Relaxed structures from a DFT study of the C11b MoSi2(110) / 15.5 O atoms per nm² / C11b MoSi2(110) junction

They can include metastable forms and reference structures, such as a clean host or a free molecule. Learned potentials proposed many of the starting structures, and made any amorphous part.

The stack (41 Mo, 11 O and 82 Si atoms), relaxed in r2SCAN under constraints:
134
Lattice="9.0348 0 0 4.4962 7.8366 0 0 0 39" pbc="T T F"
Si 1.114 0.645 6.5
Si 5.632 0.645 6.5
Mo 3.383 1.959 6.5
Mo 7.9 1.959 6.5
Si 5.651 3.273 6.5
Si 10.169 3.273 6.5
Si 3.362 4.564 6.5
Si 7.88 4.564 6.5
Mo 5.631 5.877 6.5
Mo 10.148 5.877 6.5
Si 7.899 7.191 6.5
Si 12.417 7.191 6.5
Mo 0 0 8.764
Mo 4.517 0 8.764
Si 2.268 1.314 8.764
Si 6.786 1.314 8.764
Si 4.497 2.604 8.764
Si 9.014 2.604 8.764
Mo 2.248 3.918 8.764
Mo 6.765 3.918 8.764
Si 4.517 5.232 8.764
Si 9.034 5.232 8.764
Si 6.745 6.523 8.764
Si 11.262 6.523 8.764
Si 5.641 0.651 11.045
Mo 3.382 1.961 11.007
Mo 7.91 1.95 11.006
Si 5.644 3.277 11.021
Si 10.155 3.267 11.018
Si 3.371 4.572 11.035
Mo 5.633 5.886 11.017
Mo 10.154 5.882 10.997
Si 7.888 7.181 11.02
Si 12.421 7.189 11.048
Si 1.125 0.643 11.055
Si 7.884 4.568 11.054
Mo 4.56 0.017 13.209
Mo 6.779 3.924 13.231
Mo 11.242 3.928 13.211
Si 2.309 1.28 13.33
Si 6.791 1.364 13.297
Si 4.497 2.64 13.295
Si 9.016 2.598 13.318
Si 4.528 5.186 13.337
Si 9.012 5.258 13.307
Si 11.276 6.511 13.309
Mo 4.531 7.818 13.331
Si 6.785 6.529 13.372
Si 5.708 0.574 15.372
Mo 3.392 2.042 15.421
Si 1.14 0.85 15.534
Mo 7.885 1.92 15.536
Si 10.171 3.311 15.484
Si 3.307 4.523 15.475
Si 7.878 4.557 15.474
Mo 10.159 5.815 15.471
Si 12.408 7.135 15.527
Mo 5.528 5.636 15.601
O 4.48 0.589 16.648
O 6.147 7.504 16.709
O 10.077 6.357 17.846
O 7.854 2.333 17.91
Si 4.897 5.034 18.041
Si 9.288 7.794 18.113
Si 6.279 7.645 18.343
O 9.945 3.823 18.51
O 5.618 3.656 18.608
O 1.12 1.225 18.704
O 5.723 1.047 18.805
O 3.323 5.006 18.763
O 7.837 7.627 18.801
Si 9.126 2.481 19.043
Si 10.646 5.233 19.017
O 5.58 6.321 19.027
Si 6.605 2.409 19.06
Mo 3.367 4.826 21.054
Mo 7.899 2.277 21.33
Si 12.368 7.53 21.338
Si 5.625 3.55 21.448
Si 7.927 4.849 21.362
Mo 10.228 6.067 21.449
Mo 5.631 6.151 21.409
Si 5.618 0.853 21.488
Si 10.169 3.489 21.491
Si 1.133 0.893 21.574
Mo 3.38 2.258 21.61
Si 6.764 2.918 23.621
Si 11.326 5.448 23.579
Si 6.786 5.506 23.575
Si 4.503 6.831 23.574
Si 8.987 6.83 23.617
Mo 2.262 0.258 23.731
Mo 6.801 0.27 23.663
Si 4.522 1.484 23.66
Si 9.021 1.548 23.673
Si 2.25 2.912 23.678
Mo 4.51 4.2 23.655
Mo 9.008 4.177 23.654
Si 3.386 0.915 25.899
Si 7.894 0.909 25.895
Mo 5.642 2.231 25.888
Mo 10.164 2.231 25.899
Si 3.4 3.553 25.886
Si 7.907 3.55 25.885
Si 5.636 4.839 25.862
Si 10.152 4.832 25.872
Mo 7.9 6.14 25.9
Mo 12.413 6.145 25.897
Si 10.157 7.449 25.867
Si 5.635 7.456 25.873
Mo 2.264 0.27 28.149
Mo 6.782 0.27 28.149
Si 4.533 1.584 28.149
Si 9.05 1.584 28.149
Si 2.244 2.874 28.149
Si 6.761 2.874 28.149
Mo 4.512 4.188 28.149
Mo 9.03 4.188 28.149
Si 6.781 5.502 28.149
Si 11.298 5.502 28.149
Si 4.492 6.793 28.149
Si 9.009 6.793 28.149
Si 3.379 0.915 30.413
Si 7.896 0.915 30.413
Mo 5.647 2.229 30.413
Mo 10.165 2.229 30.413
Si 3.398 3.543 30.413
Si 7.916 3.543 30.413
Si 5.627 4.834 30.413
Si 10.144 4.834 30.413
Mo 7.895 6.147 30.413
Mo 12.413 6.147 30.413
Si 5.646 7.461 30.413
Si 10.164 7.461 30.413

One of the parted halves (20 Mo and 40 Si atoms), relaxed in r2SCAN with the first 24 atoms held:
60
Lattice="9.0348 0 0 4.4962 7.8366 0 0 0 39" pbc="T T F"
Si 1.114 0.645 6.5
Si 5.632 0.645 6.5
Mo 3.383 1.959 6.5
Mo 7.9 1.959 6.5
Si 5.651 3.273 6.5
Si 10.169 3.273 6.5
Si 3.362 4.564 6.5
Si 7.88 4.564 6.5
Mo 5.631 5.877 6.5
Mo 10.148 5.877 6.5
Si 7.899 7.191 6.5
Si 12.417 7.191 6.5
Mo 0 0 8.764
Mo 4.517 0 8.764
Si 2.268 1.314 8.764
Si 6.786 1.314 8.764
Si 4.497 2.604 8.764
Si 9.014 2.604 8.764
Mo 2.248 3.918 8.764
Mo 6.765 3.918 8.764
Si 4.517 5.232 8.764
Si 9.034 5.232 8.764
Si 6.745 6.523 8.764
Si 11.262 6.523 8.764
Si 1.119 0.65 11.03
Si 5.637 0.65 11.03
Mo 3.382 1.96 11.016
Mo 7.899 1.96 11.016
Si 5.644 3.27 11.03
Si 10.161 3.27 11.031
Si 3.367 4.568 11.03
Si 7.885 4.568 11.031
Mo 5.63 5.879 11.016
Mo 10.147 5.879 11.016
Si 7.892 7.189 11.03
Si 12.409 7.189 11.031
Mo 4.515 0.002 13.265
Mo 9.033 0.002 13.266
Si 2.269 1.318 13.311
Si 6.786 1.318 13.31
Si 4.491 2.605 13.31
Si 9.009 2.605 13.31
Mo 6.763 3.92 13.265
Mo 11.28 3.921 13.265
Si 4.517 5.236 13.31
Si 9.035 5.236 13.31
Si 6.74 6.523 13.31
Si 11.257 6.523 13.31
Si 1.097 0.64 15.548
Si 5.616 0.64 15.546
Mo 3.379 1.962 15.458
Mo 7.896 1.962 15.458
Si 5.661 3.283 15.545
Si 10.179 3.283 15.546
Si 3.346 4.559 15.545
Si 7.864 4.559 15.545
Mo 5.628 5.879 15.458
Mo 10.146 5.88 15.458
Si 7.91 7.202 15.547
Si 12.427 7.202 15.547

One of the parted halves (22 Mo, 11 O and 44 Si atoms), relaxed in r2SCAN with the first 24 atoms held:
77
Lattice="9.0348 0 0 4.4962 7.8366 0 0 0 39" pbc="T T F"
Mo 2.167 0.273 27.939
Mo 6.684 0.273 27.939
Si 4.435 1.586 27.939
Si 8.953 1.586 27.939
Si 2.146 2.877 27.939
Si 6.664 2.877 27.939
Mo 4.415 4.191 27.939
Mo 8.932 4.191 27.939
Si 6.683 5.505 27.939
Si 11.201 5.505 27.939
Si 4.395 6.795 27.939
Si 8.912 6.795 27.939
Si 3.281 0.918 30.203
Si 7.799 0.918 30.203
Mo 5.55 2.232 30.203
Mo 10.067 2.232 30.203
Si 3.301 3.546 30.203
Si 7.818 3.546 30.203
Si 5.529 4.836 30.203
Si 10.047 4.836 30.203
Mo 7.798 6.15 30.203
Mo 12.315 6.15 30.203
Si 5.549 7.464 30.203
Si 10.066 7.464 30.203
O 4.525 4.077 16.463
O 2.13 0.099 17.316
O 2.25 2.859 17.306
Si 3.174 4.17 17.42
O 11.322 5.498 17.582
Si 5.651 4.049 17.69
O 6.594 5.342 17.712
O 8.977 6.682 17.792
O 6.548 2.74 17.927
Si 1.722 1.496 18.05
O 9.128 1.604 18.163
Si 7.358 6.723 18.18
O 6.826 0.197 18.258
Si 10.481 6.633 18.522
O 4.255 4.181 18.742
Si 7.542 1.625 18.759
O 2.718 1.41 19.386
Mo 3.425 4.812 20.615
Mo 7.718 7.509 20.581
Si 7.844 4.84 21.143
Si 10.036 3.567 21.161
Mo 10.105 6.162 21.167
Si 12.307 7.423 21.247
Si 5.543 0.899 21.255
Mo 3.255 2.235 21.347
Mo 7.78 2.18 21.296
Si 5.548 3.514 21.299
Si 0.979 0.884 21.356
Mo 5.538 6.137 21.367
Si 11.234 5.46 23.305
Si 8.884 6.841 23.308
Si 4.428 1.518 23.448
Si 6.672 2.906 23.438
Si 2.133 2.952 23.428
Si 6.708 5.453 23.439
Mo 2.189 0.268 23.479
Mo 6.683 0.258 23.48
Si 8.927 1.555 23.463
Mo 4.396 4.193 23.455
Mo 8.929 4.194 23.458
Si 4.401 6.844 23.46
Si 10.056 4.848 25.644
Si 3.288 0.913 25.675
Si 7.798 0.911 25.689
Mo 5.546 2.236 25.683
Mo 10.071 2.231 25.685
Si 3.293 3.55 25.666
Si 7.817 3.552 25.68
Si 5.534 4.838 25.665
Mo 7.795 6.146 25.696
Mo 12.318 6.149 25.69
Si 10.052 7.449 25.651
Si 5.549 7.461 25.672

One of the parted halves (20 Mo, 1 O and 40 Si atoms), relaxed in r2SCAN with the first 24 atoms held:
61
Lattice="9.0348 0 0 4.4962 7.8366 0 0 0 39" pbc="T T F"
Si 1.114 0.645 6.5
Si 5.632 0.645 6.5
Mo 3.383 1.959 6.5
Mo 7.9 1.959 6.5
Si 5.651 3.273 6.5
Si 10.169 3.273 6.5
Si 3.362 4.564 6.5
Si 7.88 4.564 6.5
Mo 5.631 5.877 6.5
Mo 10.148 5.877 6.5
Si 7.899 7.191 6.5
Si 12.417 7.191 6.5
Mo 0 0 8.764
Mo 4.517 0 8.764
Si 2.268 1.314 8.764
Si 6.786 1.314 8.764
Si 4.497 2.604 8.764
Si 9.014 2.604 8.764
Mo 2.248 3.918 8.764
Mo 6.765 3.918 8.764
Si 4.517 5.232 8.764
Si 9.034 5.232 8.764
Si 6.745 6.523 8.764
Si 11.262 6.523 8.764
Si 1.119 0.649 11.026
Si 5.64 0.649 11.033
Mo 3.385 1.961 11.019
Mo 7.895 1.968 11.015
Si 5.65 3.272 11.028
Si 10.162 3.268 11.033
Si 3.369 4.568 11.033
Si 7.881 4.564 11.028
Mo 5.636 5.869 11.016
Mo 10.146 5.876 11.019
Si 7.892 7.188 11.033
Si 12.411 7.189 11.026
Mo 9.032 0.004 13.234
Mo 4.517 0.001 13.276
Si 2.276 1.319 13.301
Si 6.795 1.308 13.32
Si 4.488 2.602 13.284
Si 9.015 2.594 13.32
Mo 2.247 3.919 13.276
Mo 6.763 3.922 13.313
Si 4.511 5.248 13.317
Si 9.04 5.238 13.284
Si 6.734 6.535 13.317
Si 11.255 6.519 13.302
Si 1.132 0.646 15.484
Mo 7.943 1.886 15.467
Mo 3.405 1.969 15.458
Si 5.612 3.251 15.529
Si 7.918 4.587 15.529
Mo 5.604 5.923 15.464
Mo 10.129 5.863 15.458
Si 12.407 7.176 15.484
Si 5.631 0.619 15.572
Si 10.191 3.259 15.572
Si 3.345 4.566 15.569
Si 7.906 7.208 15.57
O 6.661 4.098 16.692

One of the parted halves (22 Mo, 10 O and 44 Si atoms), relaxed in r2SCAN with the first 24 atoms held:
76
Lattice="9.0348 0 0 4.4962 7.8366 0 0 0 39" pbc="T T F"
Mo 2.167 0.273 27.939
Mo 6.684 0.273 27.939
Si 4.435 1.586 27.939
Si 8.953 1.586 27.939
Si 2.146 2.877 27.939
Si 6.664 2.877 27.939
Mo 4.415 4.191 27.939
Mo 8.932 4.191 27.939
Si 6.683 5.505 27.939
Si 11.201 5.505 27.939
Si 4.395 6.795 27.939
Si 8.912 6.795 27.939
Si 3.281 0.918 30.203
Si 7.799 0.918 30.203
Mo 5.55 2.232 30.203
Mo 10.067 2.232 30.203
Si 3.301 3.546 30.203
Si 7.818 3.546 30.203
Si 5.529 4.836 30.203
Si 10.047 4.836 30.203
Mo 7.798 6.15 30.203
Mo 12.315 6.15 30.203
Si 5.549 7.464 30.203
Si 10.066 7.464 30.203
O 4.406 4.017 17.252
O 2.168 0.103 17.478
O 2.086 2.791 17.608
O 6.657 5.35 17.799
O 9.012 6.607 17.806
Si 1.466 1.397 18.136
O 8.904 1.451 18.051
O 6.513 2.796 18.216
Si 3.064 3.949 18.18
Si 5.668 4.175 18.292
O 11.389 5.436 18.274
Si 7.431 6.699 18.278
O 6.667 0.211 18.38
Si 10.357 6.679 18.773
Si 7.448 1.592 18.866
O 1.981 1.246 19.749
Mo 3.386 4.795 20.453
Mo 7.789 7.432 20.699
Si 0.965 0.866 21.177
Si 5.518 3.528 21.215
Si 10.036 3.632 21.218
Si 7.827 4.815 21.217
Si 12.299 7.405 21.248
Si 5.541 0.951 21.261
Mo 7.802 2.182 21.331
Mo 3.279 2.277 21.323
Mo 5.546 6.102 21.329
Mo 10.02 6.216 21.296
Si 11.243 5.449 23.338
Mo 2.159 0.279 23.426
Si 4.43 1.544 23.428
Si 8.939 1.55 23.449
Si 2.144 2.95 23.426
Si 6.67 2.916 23.441
Si 6.695 5.452 23.436
Si 4.392 6.83 23.433
Si 8.879 6.86 23.378
Mo 6.685 0.273 23.493
Mo 4.41 4.194 23.465
Mo 8.934 4.187 23.497
Si 3.282 0.914 25.659
Si 7.802 0.916 25.68
Mo 5.541 2.237 25.691
Mo 10.077 2.226 25.691
Si 3.294 3.549 25.662
Si 7.814 3.546 25.684
Si 5.533 4.84 25.666
Si 10.062 4.847 25.656
Mo 7.791 6.155 25.691
Mo 12.319 6.151 25.696
Si 5.545 7.463 25.657
Si 10.055 7.458 25.661

One of the parted halves (20 Mo and 40 Si atoms), relaxed in r2SCAN with the first 24 atoms held:
60
Lattice="9.0348 0 0 4.4962 7.8366 0 0 0 39" pbc="T T F"
Si 1.114 0.645 6.5
Si 5.632 0.645 6.5
Mo 3.383 1.959 6.5
Mo 7.9 1.959 6.5
Si 5.651 3.273 6.5
Si 10.169 3.273 6.5
Si 3.362 4.564 6.5
Si 7.88 4.564 6.5
Mo 5.631 5.877 6.5
Mo 10.148 5.877 6.5
Si 7.899 7.191 6.5
Si 12.417 7.191 6.5
Mo 0 0 8.764
Mo 4.517 0 8.764
Si 2.268 1.314 8.764
Si 6.786 1.314 8.764
Si 4.497 2.604 8.764
Si 9.014 2.604 8.764
Mo 2.248 3.918 8.764
Mo 6.765 3.918 8.764
Si 4.517 5.232 8.764
Si 9.034 5.232 8.764
Si 6.745 6.523 8.764
Si 11.262 6.523 8.764
Si 5.633 0.646 11.033
Si 1.129 0.657 11.043
Mo 3.386 1.955 11.014
Mo 7.906 1.962 11.013
Si 5.64 3.271 11.026
Si 10.165 3.271 11.024
Si 7.897 4.57 11.043
Mo 5.636 5.88 10.999
Mo 10.146 5.882 11.014
Si 7.903 7.193 11.028
Si 12.409 7.183 11.026
Si 3.359 4.562 11.052
Mo 2.265 3.928 13.237
Mo 6.759 3.925 13.243
Si 6.739 6.519 13.24
Mo 4.499 7.828 13.243
Mo 4.529 0.007 13.29
Si 6.823 1.335 13.265
Si 4.496 2.594 13.34
Si 9.043 2.621 13.316
Si 4.494 5.219 13.275
Si 11.254 6.527 13.34
Si 2.256 1.34 13.384
Si 9.05 5.209 13.382
Si 5.782 0.732 15.432
Mo 7.959 1.993 15.436
Mo 5.581 5.848 15.384
Si 7.749 7.104 15.443
Si 5.673 3.311 15.547
Si 3.316 4.536 15.477
Si 12.461 7.19 15.549
Si 1.078 0.588 15.569
Mo 3.444 1.841 15.588
Si 7.814 4.56 15.567
Mo 10.077 5.99 15.586
Si 4.531 0.011 17.253

One of the parted halves (22 Mo, 11 O and 44 Si atoms), relaxed in r2SCAN with the first 24 atoms held:
77
Lattice="9.0348 0 0 4.4962 7.8366 0 0 0 39" pbc="T T F"
Mo 2.167 0.273 27.939
Mo 6.684 0.273 27.939
Si 4.435 1.586 27.939
Si 8.953 1.586 27.939
Si 2.146 2.877 27.939
Si 6.664 2.877 27.939
Mo 4.415 4.191 27.939
Mo 8.932 4.191 27.939
Si 6.683 5.505 27.939
Si 11.201 5.505 27.939
Si 4.395 6.795 27.939
Si 8.912 6.795 27.939
Si 3.281 0.918 30.203
Si 7.799 0.918 30.203
Mo 5.55 2.232 30.203
Mo 10.067 2.232 30.203
Si 3.301 3.546 30.203
Si 7.818 3.546 30.203
Si 5.529 4.836 30.203
Si 10.047 4.836 30.203
Mo 7.798 6.15 30.203
Mo 12.315 6.15 30.203
Si 5.549 7.464 30.203
Si 10.066 7.464 30.203
O 4.551 4.747 16.461
O 2.237 3.41 17.062
Si 3.138 4.731 17.324
O 11.254 6.033 17.492
Si 5.605 4.679 17.757
O 2.156 0.853 17.863
O 8.934 2.276 17.938
O 6.435 6.041 17.943
O 8.881 7.178 17.915
O 6.471 3.348 18.013
Si 1.516 2.322 18.06
O 6.693 0.7 18.241
Si 10.424 7.081 18.526
Si 7.344 7.332 18.54
Si 7.44 2.12 18.72
O 4.148 4.638 18.71
O 1.999 2.999 19.536
Mo 3.41 4.8 20.649
Si 10.011 3.567 20.96
Mo 7.77 7.461 21.049
Si 7.859 4.826 21.116
Si 5.584 0.932 21.18
Mo 3.243 2.205 21.248
Mo 10.138 6.18 21.165
Si 12.323 7.451 21.229
Si 0.996 0.866 21.294
Mo 7.805 2.228 21.284
Si 5.554 3.5 21.266
Mo 5.521 6.118 21.374
Si 11.228 5.446 23.32
Si 4.447 1.503 23.431
Si 2.114 2.949 23.357
Si 6.682 2.912 23.428
Mo 4.392 4.168 23.428
Si 6.714 5.456 23.427
Si 8.947 6.8 23.437
Mo 2.182 0.271 23.496
Mo 6.69 0.267 23.469
Si 8.951 1.562 23.451
Mo 8.927 4.196 23.472
Si 4.394 6.839 23.465
Si 3.291 3.541 25.648
Si 3.293 0.923 25.681
Si 7.803 0.916 25.684
Mo 5.55 2.235 25.679
Mo 10.073 2.229 25.687
Si 7.819 3.553 25.674
Si 5.527 4.833 25.656
Si 10.062 4.836 25.655
Mo 12.315 6.145 25.684
Mo 7.792 6.151 25.689
Si 5.538 7.461 25.688
Si 10.065 7.459 25.675

One of the parted halves (20 Mo, 1 O and 40 Si atoms), relaxed in r2SCAN with the first 24 atoms held:
61
Lattice="9.0348 0 0 4.4962 7.8366 0 0 0 39" pbc="T T F"
Si 1.114 0.645 6.5
Si 5.632 0.645 6.5
Mo 3.383 1.959 6.5
Mo 7.9 1.959 6.5
Si 5.651 3.273 6.5
Si 10.169 3.273 6.5
Si 3.362 4.564 6.5
Si 7.88 4.564 6.5
Mo 5.631 5.877 6.5
Mo 10.148 5.877 6.5
Si 7.899 7.191 6.5
Si 12.417 7.191 6.5
Mo 0 0 8.764
Mo 4.517 0 8.764
Si 2.268 1.314 8.764
Si 6.786 1.314 8.764
Si 4.497 2.604 8.764
Si 9.014 2.604 8.764
Mo 2.248 3.918 8.764
Mo 6.765 3.918 8.764
Si 4.517 5.232 8.764
Si 9.034 5.232 8.764
Si 6.745 6.523 8.764
Si 11.262 6.523 8.764
Si 5.634 0.645 11.033
Si 1.129 0.657 11.043
Mo 3.387 1.954 11.014
Mo 7.905 1.966 11.015
Si 5.639 3.271 11.02
Si 10.167 3.271 11.022
Si 7.892 4.569 11.043
Mo 5.635 5.879 11.002
Mo 10.143 5.881 11.015
Si 7.902 7.195 11.028
Si 12.409 7.184 11.03
Si 3.358 4.563 11.052
Mo 2.265 3.928 13.231
Si 6.723 6.533 13.242
Mo 13.526 7.835 13.245
Si 6.819 1.337 13.264
Si 4.498 2.599 13.335
Si 9.054 2.609 13.307
Mo 6.758 3.932 13.259
Si 4.487 5.221 13.282
Si 11.257 6.523 13.348
Mo 9.03 7.834 13.289
Si 2.266 1.34 13.389
Si 9.047 5.217 13.352
Si 5.79 0.754 15.433
Mo 7.988 2.03 15.443
Mo 5.532 5.888 15.404
Si 3.31 4.5 15.487
Si 7.652 4.678 15.502
Si 7.747 7.148 15.451
Si 12.418 7.263 15.523
Si 1.104 0.653 15.584
Mo 3.507 1.832 15.572
Si 5.613 3.323 15.594
Mo 10.055 5.903 15.582
O 8.897 3.984 16.305
Si 9.09 7.76 17.256

One of the parted halves (22 Mo, 10 O and 44 Si atoms), relaxed in r2SCAN with the first 24 atoms held:
76
Lattice="9.0348 0 0 4.4962 7.8366 0 0 0 39" pbc="T T F"
Mo 2.167 0.273 27.939
Mo 6.684 0.273 27.939
Si 4.435 1.586 27.939
Si 8.953 1.586 27.939
Si 2.146 2.877 27.939
Si 6.664 2.877 27.939
Mo 4.415 4.191 27.939
Mo 8.932 4.191 27.939
Si 6.683 5.505 27.939
Si 11.201 5.505 27.939
Si 4.395 6.795 27.939
Si 8.912 6.795 27.939
Si 3.281 0.918 30.203
Si 7.799 0.918 30.203
Mo 5.55 2.232 30.203
Mo 10.067 2.232 30.203
Si 3.301 3.546 30.203
Si 7.818 3.546 30.203
Si 5.529 4.836 30.203
Si 10.047 4.836 30.203
Mo 7.798 6.15 30.203
Mo 12.315 6.15 30.203
Si 5.549 7.464 30.203
Si 10.066 7.464 30.203
O 3.286 4.079 16.596
O 7.842 2.149 17.607
Si 4.51 4.235 17.705
Si 11.094 4.265 17.712
O 10.239 5.625 17.658
O 5.302 5.656 17.685
O 5.408 2.965 18.042
O 10.267 2.946 18.053
O 6.035 0.38 18.222
O 0.652 0.394 18.281
Si 6.558 1.888 18.604
Si 9.099 1.927 18.637
O 8.191 7.173 18.599
Si 9.829 6.827 18.75
O 3.296 4.436 18.851
Si 5.422 6.76 18.905
Mo 7.763 7.46 20.451
Mo 3.279 4.826 20.864
Mo 7.823 2.19 21.035
Si 5.536 3.569 21.209
Si 10.048 3.571 21.21
Si 7.832 4.825 21.174
Si 12.305 7.471 21.152
Si 1.105 0.937 21.297
Si 5.504 0.925 21.27
Mo 5.571 6.185 21.263
Mo 10.075 6.166 21.258
Mo 3.281 2.225 21.397
Si 8.857 6.862 23.334
Mo 6.693 0.294 23.429
Si 8.919 1.565 23.425
Si 6.672 2.905 23.407
Mo 4.425 4.215 23.448
Mo 8.912 4.172 23.44
Si 11.233 5.445 23.393
Si 6.692 5.48 23.445
Si 4.397 6.837 23.421
Mo 2.156 0.262 23.494
Si 4.415 1.528 23.475
Si 2.132 2.932 23.456
Si 3.283 0.914 25.687
Si 7.797 0.913 25.68
Mo 5.547 2.232 25.674
Mo 10.066 2.235 25.682
Si 7.814 3.548 25.679
Si 3.298 3.55 25.676
Si 5.537 4.836 25.674
Si 10.048 4.841 25.665
Mo 7.804 6.145 25.685
Mo 12.31 6.15 25.674
Si 5.543 7.465 25.671
Si 10.058 7.457 25.652

One of the parted halves (20 Mo, 2 O and 40 Si atoms), relaxed in r2SCAN with the first 24 atoms held:
62
Lattice="9.0348 0 0 4.4962 7.8366 0 0 0 39" pbc="T T F"
Si 1.114 0.645 6.5
Si 5.632 0.645 6.5
Mo 3.383 1.959 6.5
Mo 7.9 1.959 6.5
Si 5.651 3.273 6.5
Si 10.169 3.273 6.5
Si 3.362 4.564 6.5
Si 7.88 4.564 6.5
Mo 5.631 5.877 6.5
Mo 10.148 5.877 6.5
Si 7.899 7.191 6.5
Si 12.417 7.191 6.5
Mo 0 0 8.764
Mo 4.517 0 8.764
Si 2.268 1.314 8.764
Si 6.786 1.314 8.764
Si 4.497 2.604 8.764
Si 9.014 2.604 8.764
Mo 2.248 3.918 8.764
Mo 6.765 3.918 8.764
Si 4.517 5.232 8.764
Si 9.034 5.232 8.764
Si 6.745 6.523 8.764
Si 11.262 6.523 8.764
Si 5.635 0.648 11.024
Si 1.129 0.66 11.035
Mo 3.387 1.959 11.005
Mo 7.905 1.973 11.017
Si 5.649 3.275 11.043
Si 10.161 3.273 11.033
Mo 5.636 5.873 11.001
Mo 10.138 5.88 11.014
Si 7.896 7.191 11.02
Si 12.409 7.182 11.021
Si 3.357 4.562 11.052
Si 7.889 4.568 11.064
Si 6.826 1.333 13.25
Mo 2.268 3.93 13.235
Si 6.727 6.512 13.24
Mo 4.5 7.829 13.215
Mo 4.52 0.008 13.255
Si 4.5 2.592 13.314
Mo 6.766 3.917 13.319
Si 4.486 5.218 13.283
Si 11.255 6.528 13.315
Si 2.253 1.342 13.354
Si 9.052 2.611 13.351
Si 9.033 5.217 13.394
Si 5.737 0.706 15.354
Mo 5.505 5.936 15.398
Si 7.706 7.172 15.408
Si 1.055 0.709 15.532
Mo 3.459 1.84 15.536
Mo 7.903 1.953 15.459
Si 3.242 4.583 15.495
Si 12.383 7.228 15.476
Mo 10.064 5.983 15.568
Si 5.395 3.378 15.667
Si 7.502 4.58 15.911
O 9.032 4.378 16.402
O 6.769 3.193 16.755
Si 4.507 0.006 17.223

One of the parted halves (22 Mo, 9 O and 44 Si atoms), relaxed in r2SCAN with the first 24 atoms held:
75
Lattice="9.0348 0 0 4.4962 7.8366 0 0 0 39" pbc="T T F"
Mo 2.167 0.273 27.939
Mo 6.684 0.273 27.939
Si 4.435 1.586 27.939
Si 8.953 1.586 27.939
Si 2.146 2.877 27.939
Si 6.664 2.877 27.939
Mo 4.415 4.191 27.939
Mo 8.932 4.191 27.939
Si 6.683 5.505 27.939
Si 11.201 5.505 27.939
Si 4.395 6.795 27.939
Si 8.912 6.795 27.939
Si 3.281 0.918 30.203
Si 7.799 0.918 30.203
Mo 5.55 2.232 30.203
Mo 10.067 2.232 30.203
Si 3.301 3.546 30.203
Si 7.818 3.546 30.203
Si 5.529 4.836 30.203
Si 10.047 4.836 30.203
Mo 7.798 6.15 30.203
Mo 12.315 6.15 30.203
Si 5.549 7.464 30.203
Si 10.066 7.464 30.203
O 3.284 4.468 17.441
O 7.79 2.033 17.675
O 10.013 5.759 17.92
O 5.57 5.77 17.972
O 10.121 3.167 18.231
O 0.839 0.575 18.322
O 5.693 0.58 18.292
O 5.482 3.189 18.291
Si 11.01 4.521 18.444
Si 4.562 4.537 18.495
O 7.791 7.334 18.457
Si 6.492 1.976 18.673
Si 9.089 1.991 18.671
Si 9.455 7.043 18.733
Si 6.132 7.068 18.743
Mo 3.276 4.834 20.738
Mo 7.746 7.458 20.713
Mo 7.812 2.196 21.095
Si 12.308 7.439 21.135
Si 5.488 3.588 21.226
Si 10.077 3.572 21.231
Si 7.812 4.799 21.153
Mo 10.027 6.183 21.231
Si 5.533 0.946 21.278
Si 1.06 0.952 21.279
Mo 5.578 6.183 21.333
Mo 3.28 2.235 21.388
Si 8.875 6.86 23.34
Mo 6.698 0.288 23.444
Si 8.922 1.566 23.42
Si 6.673 2.905 23.409
Mo 8.914 4.173 23.446
Si 11.242 5.444 23.366
Si 6.689 5.462 23.436
Si 4.385 6.838 23.428
Mo 2.167 0.269 23.477
Si 4.429 1.532 23.473
Si 2.14 2.938 23.457
Mo 4.418 4.196 23.479
Si 3.282 0.912 25.683
Si 7.799 0.914 25.68
Mo 5.548 2.232 25.682
Mo 10.068 2.233 25.685
Si 7.816 3.548 25.677
Si 3.296 3.55 25.679
Si 5.537 4.839 25.672
Si 10.052 4.844 25.654
Mo 7.801 6.149 25.68
Mo 12.311 6.153 25.682
Si 5.54 7.465 25.667
Si 10.059 7.458 25.654

One of the parted halves (22 Mo, 11 O and 44 Si atoms, net moment 0.8 μB), relaxed in r2SCAN with the first 24 atoms held:
77
Lattice="9.0348 0 0 4.4962 7.8366 0 0 0 39" pbc="T T F"
Mo 2.167 0.273 27.939
Mo 6.684 0.273 27.939
Si 4.435 1.586 27.939
Si 8.953 1.586 27.939
Si 2.146 2.877 27.939
Si 6.664 2.877 27.939
Mo 4.415 4.191 27.939
Mo 8.932 4.191 27.939
Si 6.683 5.505 27.939
Si 11.201 5.505 27.939
Si 4.395 6.795 27.939
Si 8.912 6.795 27.939
Si 3.281 0.918 30.203
Si 7.799 0.918 30.203
Mo 5.55 2.232 30.203
Mo 10.067 2.232 30.203
Si 3.301 3.546 30.203
Si 7.818 3.546 30.203
Si 5.529 4.836 30.203
Si 10.047 4.836 30.203
Mo 7.798 6.15 30.203
Mo 12.315 6.15 30.203
Si 5.549 7.464 30.203
Si 10.066 7.464 30.203
O 4.507 4.088 16.47
O 2.11 0.11 17.32
O 2.236 2.873 17.314
Si 3.159 4.185 17.432
O 11.301 5.51 17.591
Si 5.632 4.059 17.699
O 6.576 5.352 17.715
O 8.957 6.701 17.819
O 6.531 2.752 17.937
Si 1.709 1.51 18.055
O 9.114 1.616 18.166
Si 7.334 6.734 18.185
O 6.813 0.208 18.265
Si 10.469 6.645 18.538
Si 7.529 1.637 18.766
O 4.242 4.199 18.751
O 2.713 1.421 19.385
Mo 3.397 4.824 20.637
Mo 7.717 7.522 20.585
Si 7.848 4.846 21.149
Si 10.03 3.566 21.161
Mo 10.105 6.167 21.176
Si 12.31 7.436 21.244
Si 5.541 0.906 21.259
Mo 3.249 2.233 21.35
Mo 7.774 2.187 21.301
Si 5.54 3.529 21.3
Si 0.978 0.901 21.359
Mo 5.558 6.16 21.365
Si 11.23 5.463 23.311
Si 8.884 6.841 23.316
Si 4.429 1.521 23.448
Si 6.668 2.91 23.438
Si 2.13 2.957 23.426
Si 6.709 5.45 23.437
Mo 2.188 0.268 23.473
Mo 6.682 0.261 23.482
Si 8.924 1.559 23.466
Mo 4.393 4.197 23.455
Mo 8.928 4.196 23.461
Si 4.395 6.847 23.456
Si 10.056 4.848 25.647
Si 3.287 0.912 25.674
Si 7.798 0.912 25.69
Mo 5.546 2.236 25.683
Mo 10.072 2.23 25.683
Si 3.293 3.551 25.666
Si 7.816 3.552 25.681
Si 5.533 4.838 25.665
Mo 7.794 6.147 25.695
Mo 12.317 6.15 25.69
Si 5.548 7.461 25.671
Si 10.052 7.451 25.653
